Relaxed structures from a DFT study of the Σ3 (111)[1-10] symmetric tilt grain boundary in CsCl-type RhAl

They can include metastable forms and reference structures, such as a clean host or a free molecule. Learned potentials proposed many of the starting structures, and made any amorphous part.

One form of the boundary (RhAl), relaxed in r2SCAN:
{"group": "P6_3/mmc", "cell": {"a": 4.212, "c": 24.867}, "sites": [["Al", "2a", 0, 0, 0], ["Al", "4e", 0, 0, 0.2008], ["Al", "4f", "1/3", "2/3", 0.141], ["Al", "4f", "1/3", "2/3", 0.5698], ["Rh", "2c", "1/3", "2/3", 0.25], ["Rh", "4e", 0, 0, 0.1021], ["Rh", "4f", "1/3", "2/3", 0.0345], ["Rh", "4f", "1/3", "2/3", 0.6722]]}

One form of the boundary (RhAl), relaxed in r2SCAN:
{"group": "P6_3/mmc", "cell": {"a": 4.212, "c": 25.242}, "sites": [["Al", "2c", "1/3", "2/3", 0.25], ["Al", "4e", 0, 0, 0.1013], ["Al", "4f", "1/3", "2/3", 0.0343], ["Al", "4f", "1/3", "2/3", 0.6737], ["Rh", "2a", 0, 0, 0], ["Rh", "4e", 0, 0, 0.1986], ["Rh", "4f", "1/3", "2/3", 0.1345], ["Rh", "4f", "1/3", "2/3", 0.5675]]}

One form of the boundary (74 Al and 74 Rh atoms), relaxed in r2SCAN:
148
Lattice="6.3184 3.648 0 -2.1061 10.9439 0 0 0 26.3784" pbc="T T T"
Rh 2.152 10.97 0.25
Rh 2.146 3.67 0.272
Rh 0.039 7.328 0.255
Rh 4.25 7.335 0.281
Rh -2.057 10.96 0.267
Al 0.031 2.45 1.146
Al 4.252 2.465 1.148
Al 0.047 9.76 1.126
Al 4.258 9.759 1.147
Al 2.152 6.099 1.152
Rh 2.148 1.243 1.948
Rh 4.259 12.193 1.949
Rh 0.041 4.89 1.96
Rh 4.245 4.884 1.979
Rh 2.154 8.54 1.951
Al 0.056 7.326 2.837
Al 2.156 10.983 2.833
Al 0.026 0.024 2.865
Al 2.142 3.669 2.867
Al 4.242 7.309 2.873
Rh 0 2.433 3.665
Rh 2.108 6.095 3.688
Rh 0.112 9.749 3.679
Rh 4.283 9.822 3.693
Rh 2.12 13.374 3.684
Al 2.217 8.488 4.421
Al 4.248 12.277 4.42
Al 2.064 1.274 4.456
Al 0.028 4.797 4.462
Al 4.243 4.882 4.706
Rh -0.001 0.022 5.386
Rh 2.171 3.684 5.38
Rh 4.228 7.284 5.388
Al -0.071 7.234 5.826
Al 2.017 10.912 5.825
Rh 2.134 1.245 6.826
Rh 0.041 4.87 6.828
Rh 1.991 8.444 6.766
Rh 4.099 12.09 6.764
Al -0.192 2.32 6.904
Al 4.196 2.784 6.903
Al 2.405 5.885 6.905
Al 4.163 9.61 7.349
Al -0.124 9.741 7.353
Rh 2.101 3.641 8.31
Rh 6.247 3.648 8.316
Rh 4.179 7.23 8.314
Rh -0.077 7.295 8.384
Rh 2.069 10.875 8.383
Al 4.157 4.83 9.048
Al 2.065 1.198 9.23
Al -0.034 4.832 9.23
Al 2.067 8.474 9.218
Al 4.162 12.145 9.217
Rh -0.053 2.398 10.014
Rh 2.063 6.057 10.023
Rh 2.068 13.347 10.027
Rh -0.044 9.706 10.078
Rh 4.172 9.698 10.072
Al 2.066 3.622 10.825
Al 6.264 3.626 10.846
Al 4.166 7.255 10.839
Al -0.035 7.268 10.891
Al 2.066 10.924 10.891
Rh 4.163 4.835 11.73
Rh 2.059 1.193 11.765
Rh -0.042 4.829 11.76
Rh 2.067 8.483 11.775
Rh 4.176 12.139 11.776
Al -0.05 2.4 12.552
Al 4.169 2.413 12.56
Al 2.068 6.047 12.555
Al -0.041 9.704 12.617
Al 4.171 9.7 12.595
Rh 2.06 3.622 13.439
Rh 4.173 7.264 13.444
Rh 6.269 3.632 13.456
Rh -0.038 7.257 13.47
Rh 2.067 10.922 13.461
Al -0.046 4.833 14.337
Al 4.165 4.831 14.315
Al 2.06 8.493 14.341
Al -0.04 12.127 14.337
Al 4.181 12.142 14.336
Rh -0.047 2.398 15.139
Rh 2.058 6.052 15.14
Rh 4.171 9.702 15.149
Rh 2.065 13.349 15.137
Rh -0.032 9.707 15.169
Al 2.056 3.609 16.022
Al 4.156 7.266 16.026
Al -0.029 7.283 16.062
Al 2.07 10.923 16.056
Al 4.186 14.568 16.054
Rh 2.092 1.218 16.873
Rh -0.07 4.77 16.882
Rh 4.1 4.843 16.869
Rh 2.104 8.496 16.877
Rh 4.212 12.159 16.854
Al -0.036 2.315 17.609
Al 1.995 6.104 17.61
Al 2.148 13.318 17.645
Al 4.185 9.795 17.651
Al -0.031 9.71 17.895
Rh -0.016 7.307 18.578
Rh 2.042 10.908 18.569
Rh 4.214 14.57 18.575
Al 2.195 3.68 19.014
Al 4.283 7.358 19.015
Rh 0.114 2.502 19.953
Rh 2.222 6.148 19.955
Rh 4.171 9.722 20.018
Rh 2.079 13.347 20.015
Al 1.807 8.706 20.095
Al 0.017 11.808 20.092
Al 4.404 12.272 20.093
Al 4.337 4.85 20.542
Al 0.05 4.982 20.538
Rh 0.034 7.362 21.503
Rh -2.034 10.944 21.506
Rh 2.112 10.951 21.499
Rh 2.144 3.716 21.572
Rh 4.29 7.297 21.573
Al 0.055 9.762 22.238
Al 0.05 2.447 22.406
Al 2.145 6.118 22.408
Al 4.246 9.76 22.419
Al 2.147 13.394 22.419
Rh 2.145 1.245 23.216
Rh 2.149 8.535 23.212
Rh 4.266 12.194 23.203
Rh 0.04 4.894 23.261
Rh 4.257 4.886 23.267
Al 0.046 7.337 24.028
Al -2.051 10.966 24.035
Al 2.146 10.97 24.014
Al 2.146 3.668 24.08
Al 4.248 7.324 24.08
Rh 0.049 9.757 24.919
Rh 4.254 9.763 24.949
Rh 0.036 2.453 24.965
Rh 2.145 6.108 24.964
Rh 2.154 13.399 24.954
Al 2.144 8.544 25.744
Al 0.043 12.179 25.75
Al 4.262 12.191 25.741
Al 0.041 4.892 25.784
Al 4.254 4.888 25.806

One form of the boundary (60 Al and 60 Rh atoms), relaxed in r2SCAN:
120
Lattice="8.4246 0 0 0 7.2959 0 0 0 26.6559" pbc="T T T"
Rh 4.203 3.612 0.845
Rh 2.111 7.26 0.838
Rh 0.007 3.616 0.854
Rh 6.309 7.264 0.861
Al 2.102 2.394 1.742
Al 6.323 2.401 1.726
Al 4.21 6.043 1.742
Al 8.419 6.049 1.726
Rh 0.01 1.185 2.539
Rh 2.108 4.825 2.549
Rh 6.305 4.834 2.543
Rh 4.206 1.178 2.552
Al 4.194 3.61 3.441
Al 2.12 7.257 3.437
Al 0.004 3.62 3.456
Al 6.312 7.268 3.459
Rh 6.279 2.459 4.23
Rh 0.036 6.106 4.231
Rh 2.142 2.339 4.299
Rh 4.172 5.988 4.3
Al 4.303 1.143 5.055
Al 8.328 1.244 5.084
Al 2.013 4.789 5.053
Al 6.412 4.893 5.086
Rh 8.423 3.633 5.948
Rh 6.318 7.282 5.95
Al 2.097 0.053 6.444
Al 4.224 3.7 6.444
Rh 4.169 1.3 7.43
Rh 2.154 4.949 7.428
Rh 0.048 1.195 7.477
Rh 6.274 4.844 7.478
Al 6.375 2.411 7.92
Al 8.373 6.058 7.922
Al 2.053 2.515 8.056
Al 4.268 6.163 8.055
Rh 2.126 0.029 9.075
Rh 6.324 0.037 9.055
Rh 4.195 3.677 9.074
Rh 8.422 3.686 9.057
Al 0.006 1.25 9.921
Al 4.22 1.249 9.911
Al 2.1 4.896 9.909
Al 6.317 4.899 9.922
Rh 2.108 2.463 10.774
Rh 6.319 2.468 10.756
Rh 0.005 6.117 10.758
Rh 4.212 6.11 10.772
Al 2.108 0.031 11.6
Al 6.32 0.036 11.572
Al 0 3.683 11.577
Al 4.215 3.68 11.596
Rh 0.003 1.249 12.484
Rh 4.213 1.251 12.481
Rh 2.106 4.895 12.485
Rh 6.322 4.901 12.48
Al 2.108 2.465 13.317
Al 6.32 2.466 13.301
Al 0.001 6.112 13.306
Al 4.215 6.115 13.312
Rh 2.116 0.032 14.189
Rh 6.314 0.036 14.166
Rh 4.222 3.684 14.173
Rh 8.418 3.68 14.182
Al 0.006 1.247 15.054
Al 4.214 1.253 15.07
Al 2.102 4.895 15.054
Al 6.322 4.901 15.07
Rh 2.119 2.462 15.87
Rh 6.317 2.47 15.877
Rh 4.218 6.118 15.88
Rh 8.415 6.111 15.867
Al 2.113 0.027 16.787
Al 6.305 0.039 16.765
Al 4.23 3.686 16.769
Al 8.421 3.676 16.784
Rh 8.388 1.19 17.559
Rh 4.253 1.308 17.628
Rh 2.145 4.837 17.558
Rh 6.283 4.957 17.627
Al 2.013 2.403 18.414
Al 6.412 2.507 18.381
Al 0.096 6.052 18.412
Al 4.122 6.153 18.383
Rh 2.107 0.014 19.278
Rh 0.002 3.663 19.276
Al 4.2 3.596 19.772
Al 6.328 7.243 19.772
Rh 6.271 2.347 20.756
Rh 2.15 2.452 20.806
Rh 4.256 5.995 20.758
Rh 8.377 6.101 20.804
Al 0.051 1.238 21.25
Al 2.05 4.885 21.248
Al 4.156 1.133 21.383
Al 6.372 4.781 21.384
Rh 0.002 3.61 22.385
Rh 4.229 3.619 22.402
Rh 2.101 7.259 22.383
Rh 6.299 7.267 22.403
Al 2.107 2.397 23.25
Al 6.324 2.4 23.237
Al 4.204 6.047 23.239
Al 8.419 6.046 23.249
Rh 4.213 1.186 24.1
Rh 8.419 1.179 24.086
Rh 2.105 4.828 24.084
Rh 6.317 4.832 24.102
Al 0 3.612 24.905
Al 4.209 3.616 24.924
Al 2.105 7.26 24.9
Al 6.316 7.265 24.928
Rh 2.103 2.395 25.808
Rh 6.318 2.401 25.813
Rh 4.212 6.045 25.809
Rh 8.422 6.047 25.812
Al 4.209 1.181 26.64
Al 8.423 1.183 26.634
Al 2.105 4.83 26.629
Al 6.317 4.831 26.645

One form of the boundary (30 Al and 30 Rh atoms), relaxed in r2SCAN:
60
Lattice="4.2123 0 0 0 7.2959 0 0 0 26.6692" pbc="T T T"
Rh 2.106 0.055 0.006
Rh 0 3.7 0.016
Al 2.106 2.484 0.876
Al 0 6.133 0.909
Rh 0 1.251 1.702
Rh 2.106 4.935 1.712
Al 2.106 0.031 2.617
Al 0 3.713 2.614
Rh 2.106 2.437 3.359
Rh 0 6.166 3.484
Al 0 1.344 4.215
Al 2.106 4.787 4.251
Rh 0 3.657 5.107
Al 2.106 7.224 5.618
Rh 0 1.116 6.592
Rh 2.106 4.852 6.646
Al 2.106 2.429 7.089
Al 0 5.977 7.243
Rh 0 3.579 8.22
Rh 2.106 7.258 8.24
Al 0 1.17 9.075
Al 2.106 4.804 9.087
Rh 2.106 2.375 9.925
Rh 0 6.03 9.938
Al 0 3.588 10.74
Al 2.106 7.248 10.766
Rh 2.106 4.808 11.644
Rh 0 1.164 11.654
Al 2.106 2.378 12.473
Al 0 6.027 12.482
Rh 2.106 7.241 13.341
Rh 0 3.596 13.35
Al 0 1.163 14.244
Al 2.106 4.812 14.211
Rh 2.106 2.361 15.046
Rh 0 6.045 15.037
Al 0 3.583 15.949
Al 2.106 7.264 15.951
Rh 2.106 4.859 16.693
Rh 0 1.13 16.819
Al 0 5.952 17.549
Al 2.106 2.509 17.585
Rh 0 3.638 18.442
Al 2.106 0.072 18.953
Rh 0 6.18 19.926
Rh 2.106 2.444 19.98
Al 2.106 4.867 20.423
Al 0 1.319 20.578
Rh 2.106 0.038 21.575
Rh 0 3.717 21.554
Al 2.106 2.492 22.422
Al 0 6.126 22.41
Rh 0 1.266 23.272
Rh 2.106 4.921 23.26
Al 2.106 0.048 24.1
Al 0 3.708 24.074
Rh 2.106 2.488 24.978
Rh 0 6.132 24.989
Al 0 1.269 25.816
Al 2.106 4.918 25.808

One form of the boundary (60 Al and 60 Rh atoms), relaxed in r2SCAN:
120
Lattice="12.6369 7.2959 0 -2.1061 3.648 0 0 0 26.7161" pbc="T T T"
Rh 0.01 2.438 0.017
Rh 10.532 6.081 -0.002
Al 2.121 1.224 0.819
Al 4.222 4.869 0.818
Al 8.431 4.868 0.846
Al 10.541 8.518 0.837
Rh 2.131 3.662 1.713
Rh 6.336 3.658 1.678
Rh 8.43 7.299 1.7
Rh 12.631 7.293 1.687
Al 0.011 2.438 2.575
Al 4.226 2.44 2.626
Al 6.328 6.085 2.573
Al 10.54 6.085 2.576
Rh 2.128 1.229 3.379
Rh 4.226 4.872 3.364
Rh 8.437 4.871 3.39
Rh 10.532 8.513 3.392
Al 0.008 0.005 4.298
Al 6.271 3.621 4.306
Al 2.166 3.682 4.34
Al 8.439 7.304 4.306
Rh 0.051 2.461 5.068
Rh 6.293 6.065 5.081
Rh 10.549 6.09 5.108
Al 4.201 4.858 5.821
Al 2.066 1.193 5.883
Al 8.463 4.886 5.913
Al 10.565 8.531 5.973
Rh 4.219 2.436 6.613
Rh 0.015 0.008 6.806
Rh 8.413 7.289 6.793
Al 6.376 3.681 7.311
Al 2.037 3.608 7.353
Al 10.515 6.071 7.988
Rh 2.116 1.222 8.319
Rh 8.382 4.839 8.323
Rh 4.217 4.867 8.268
Rh 10.492 8.49 8.386
Al -0.076 2.388 8.826
Al 6.369 6.109 8.944
Al 4.196 2.422 9.093
Rh 0.003 0.002 9.925
Rh 6.297 3.636 9.935
Rh 8.435 7.302 9.919
Rh 2.084 3.635 9.982
Al 2.056 1.187 10.793
Al 4.202 4.858 10.786
Al 8.472 4.891 10.773
Al 10.518 8.504 10.801
Rh 6.301 6.07 11.628
Rh -0.012 2.425 11.656
Rh 4.199 2.424 11.658
Rh 10.537 6.084 11.657
Al 8.421 7.294 12.441
Al 12.623 7.288 12.449
Al 2.089 3.638 12.499
Al 6.315 3.646 12.474
Rh 4.198 4.856 13.348
Rh 8.412 4.857 13.348
Rh 2.105 1.215 13.356
Rh 10.521 8.506 13.375
Al -0.011 2.426 14.195
Al 4.205 2.428 14.204
Al 6.309 6.074 14.176
Al 10.516 6.072 14.177
Rh 0.006 0.003 15.045
Rh 6.301 3.638 15.036
Rh 2.1 3.645 15.058
Rh 8.399 7.281 15.071
Al 2.097 1.211 15.934
Al 4.203 4.858 15.931
Al 10.52 8.505 15.933
Al 8.411 4.856 15.984
Rh 4.2 2.425 16.748
Rh 6.305 6.072 16.722
Rh 10.509 6.067 16.737
Rh -0.001 2.431 16.75
Al 2.092 3.64 17.664
Al 6.365 3.675 17.664
Al 8.365 7.262 17.698
Al 12.629 7.291 17.656
Rh 4.238 4.879 18.439
Rh 10.48 8.483 18.426
Rh 2.088 1.205 18.467
Al 6.329 6.086 19.179
Al 10.57 6.103 19.241
Al -0.034 2.412 19.331
Al 4.174 2.41 19.271
Rh 8.418 4.86 19.971
Rh 2.118 3.655 20.151
Rh 12.622 7.287 20.164
Al 6.261 3.615 20.669
Al 8.493 7.336 20.711
Al 2.122 1.225 21.346
Rh 6.313 6.077 21.626
Rh 0.038 2.454 21.744
Rh 4.255 2.457 21.681
Rh 10.521 6.074 21.677
Al 10.607 8.556 22.184
Al 4.162 4.835 22.302
Al 8.441 4.874 22.452
Rh 2.096 3.642 23.277
Rh 6.34 3.66 23.293
Rh 8.447 7.309 23.34
Rh 12.634 7.294 23.284
Al 4.165 2.405 24.131
Al 6.329 6.086 24.144
Al 0.013 2.439 24.159
Al 10.581 6.109 24.151
Rh 2.1 1.212 25.015
Rh 4.23 4.874 24.986
Rh 8.438 4.872 25.016
Rh 10.543 8.519 25.014
Al 0.014 0.008 25.807
Al 2.109 3.65 25.799
Al 6.322 3.65 25.833
Al 8.441 7.306 25.857
Rh 4.225 2.439 26.706
Rh 6.333 6.088 26.706

The boundary's supercell (56 Al and 56 Rh atoms), relaxed in r2SCAN:
112
Lattice="8.4246 0 0 4.2123 7.2959 0 0 0 24.8671" pbc="T T T"
Al 0.001 0 0.476
Al 4.213 0 0.476
Al 2.107 3.648 0.476
Al 6.319 3.648 0.476
Rh 4.213 2.432 1.334
Rh 8.426 2.432 1.334
Rh 6.319 6.08 1.334
Rh 10.532 6.08 1.334
Al 2.107 1.216 2.212
Al 6.319 1.216 2.212
Al 4.213 4.864 2.212
Al 8.425 4.864 2.212
Rh 0.001 0 3.015
Rh 4.213 0 3.015
Rh 2.107 3.648 3.015
Rh 6.319 3.648 3.015
Al 4.213 2.432 3.983
Al 8.425 2.432 3.983
Al 6.319 6.08 3.983
Al 10.532 6.08 3.983
Rh 2.107 1.216 4.758
Rh 6.319 1.216 4.757
Rh 4.213 4.864 4.757
Rh 8.425 4.864 4.757
Al 0.001 0 5.47
Al 4.213 0 5.47
Al 2.107 3.648 5.47
Al 6.319 3.648 5.47
Rh 4.212 2.432 6.693
Rh 8.425 2.432 6.693
Rh 6.319 6.08 6.693
Rh 10.531 6.08 6.693
Al -0.001 0 7.916
Al 4.212 0 7.916
Al 2.106 3.648 7.916
Al 6.318 3.648 7.916
Rh 2.106 1.216 8.629
Rh 6.318 1.216 8.629
Rh 4.212 4.864 8.629
Rh 8.424 4.864 8.629
Al 4.212 2.432 9.403
Al 8.424 2.432 9.403
Al 6.318 6.08 9.403
Al 10.53 6.08 9.403
Rh 4.211 0 10.371
Rh 8.424 0 10.371
Rh 6.318 3.648 10.371
Rh 10.53 3.648 10.371
Al 2.105 1.216 11.174
Al 6.318 1.216 11.174
Al 4.212 4.864 11.174
Al 8.424 4.864 11.174
Rh 4.211 2.432 12.052
Rh 8.424 2.432 12.053
Rh 6.318 6.08 12.052
Rh 10.53 6.08 12.052
Al 4.211 0 12.91
Al 8.424 0 12.91
Al 6.318 3.648 12.91
Al 10.53 3.648 12.91
Rh 2.105 1.216 13.768
Rh 6.317 1.216 13.768
Rh 4.211 4.864 13.767
Rh 8.424 4.864 13.768
Al 4.211 2.432 14.646
Al 8.424 2.432 14.646
Al 6.318 6.08 14.646
Al 10.53 6.08 14.646
Rh 4.211 0 15.449
Rh 8.424 0 15.449
Rh 6.318 3.648 15.449
Rh 10.53 3.648 15.449
Al 2.105 1.216 16.417
Al 6.317 1.216 16.417
Al 4.211 4.864 16.417
Al 8.424 4.864 16.417
Rh 4.212 2.432 17.191
Rh 8.424 2.432 17.191
Rh 6.318 6.08 17.191
Rh 10.53 6.08 17.191
Al 4.211 0 17.904
Al 8.424 0 17.904
Al 2.106 3.648 17.904
Al 6.318 3.648 17.904
Rh 2.106 1.216 19.127
Rh 6.318 1.216 19.127
Rh 4.212 4.864 19.127
Rh 8.425 4.864 19.127
Al 0.001 0 20.35
Al 4.213 0 20.35
Al 2.107 3.647 20.35
Al 6.319 3.648 20.35
Rh 4.213 2.432 21.063
Rh 8.425 2.432 21.063
Rh 6.319 6.08 21.062
Rh 10.531 6.08 21.062
Al 2.107 1.216 21.837
Al 6.319 1.216 21.837
Al 4.213 4.864 21.837
Al 8.425 4.864 21.837
Rh 0.001 0 22.805
Rh 4.213 0 22.805
Rh 2.107 3.648 22.805
Rh 6.319 3.648 22.805
Al 4.213 2.432 23.608
Al 8.425 2.432 23.608
Al 6.319 6.08 23.608
Al 10.532 6.08 23.608
Rh 2.107 1.216 24.486
Rh 6.319 1.216 24.486
Rh 4.213 4.864 24.486
Rh 8.425 4.864 24.486

The cleaved cell (14 Al and 14 Rh atoms), relaxed in r2SCAN:
28
Lattice="4.2123 0 0 2.1061 3.648 0 0 0 37.8671" pbc="T T F"
Rh 4.208 2.438 7.28
Al 4.208 0.006 7.919
Rh 2.102 1.222 8.872
Al 4.208 2.438 9.67
Rh 4.208 0.006 10.579
Al 2.102 1.222 11.375
Rh 4.208 2.438 12.28
Al 4.208 0.006 13.103
Rh 2.102 1.222 13.98
Al 4.208 2.438 14.855
Rh 4.208 0.006 15.658
Al 2.102 1.222 16.615
Rh 4.208 2.438 17.41
Al 4.208 0.006 18.102
Rh 2.102 1.222 19.322
Al 4.208 0.006 20.539
Rh 4.208 2.438 21.227
Al 2.102 1.222 22.032
Rh 4.208 0.006 22.978
Al 4.208 2.438 23.795
Rh 2.102 1.222 24.653
Al 4.208 0.006 25.531
Rh 4.208 2.438 26.364
Al 2.102 1.222 27.251
Rh 4.208 0.006 28.037
Al 4.208 2.438 29.091
Rh 2.102 1.222 29.736
Al 4.208 0.006 30.587
